Relaxed structures: P4/nmm SrHCl(001) on P4/nmm PrOI(001)

1 cell of SrHCl(001) on 1 of PrOI(001), with [010] along [100]; the film is strained by +0.5% and +0.5% in the plane and −0.4% along its normal. The learned potential PET-MAD placed the film on the substrate, for up to three pairs of terminations. DFT then relaxed up to 6 Å on each side of the interface, with the rest of the substrate held and the rest of the film rigid, and the same atoms of each slab alone.

The interface (6 Cl, 6 H, 4 I, 4 O, 4 Pr and 6 Sr atoms), relaxed in r2SCAN+rVV10:
30
Lattice="4.1046 0 0 0 4.1046 0 0 0 50.4" pbc="T T F"
I 2.054 4.103 6.757
Pr 0.004 2.047 8.695
O 2.055 2.049 9.902
O 0.004 4.103 9.903
Pr 2.052 0 11.12
I 0 2.052 12.998
I 2.052 0 16.12
Pr 0 2.052 17.999
O 0 0.001 19.182
O 2.052 2.053 19.182
Pr 2.052 0.001 20.365
I 4.104 2.058 22.216
Cl 2.05 0.02 24.844
Sr 4.102 2.076 25.917
H 4.101 0.025 27.309
H 2.049 2.078 27.309
Sr 2.049 0.026 28.701
Cl 4.101 2.079 29.73
Cl 2.049 0.027 31.777
Sr 4.101 2.079 32.807
H 4.101 0.027 34.209
H 2.049 2.079 34.209
Sr 2.049 0.027 35.611
Cl 4.101 2.079 36.641
Cl 2.049 0.027 38.688
Sr 4.094 2.08 39.732
H 4.096 0.03 41.119
H 2.045 2.08 41.118
Sr 2.046 0.03 42.513
Cl 4.097 2.086 43.62

The strained slab of P4/nmm SrHCl(001) alone (6 Cl, 6 H and 6 Sr atoms), relaxed in r2SCAN+rVV10:
18
Lattice="4.1046 0 0 0 4.1046 0 0 0 32" pbc="T T F"
Cl 2.047 0.035 6.587
Sr 4.101 2.087 7.693
H 4.1 0.032 9.09
H 2.045 2.086 9.089
Sr 2.048 0.033 10.478
Cl 4.098 2.083 11.523
Cl 2.046 0.031 13.57
Sr 4.098 2.083 14.6
H 4.098 0.031 16.002
H 2.046 2.083 16.002
Sr 2.046 0.031 17.404
Cl 4.098 2.083 18.434
Cl 2.046 0.031 20.481
Sr 4.091 2.085 21.525
H 4.093 0.034 22.912
H 2.042 2.084 22.911
Sr 2.043 0.035 24.306
Cl 4.094 2.09 25.413
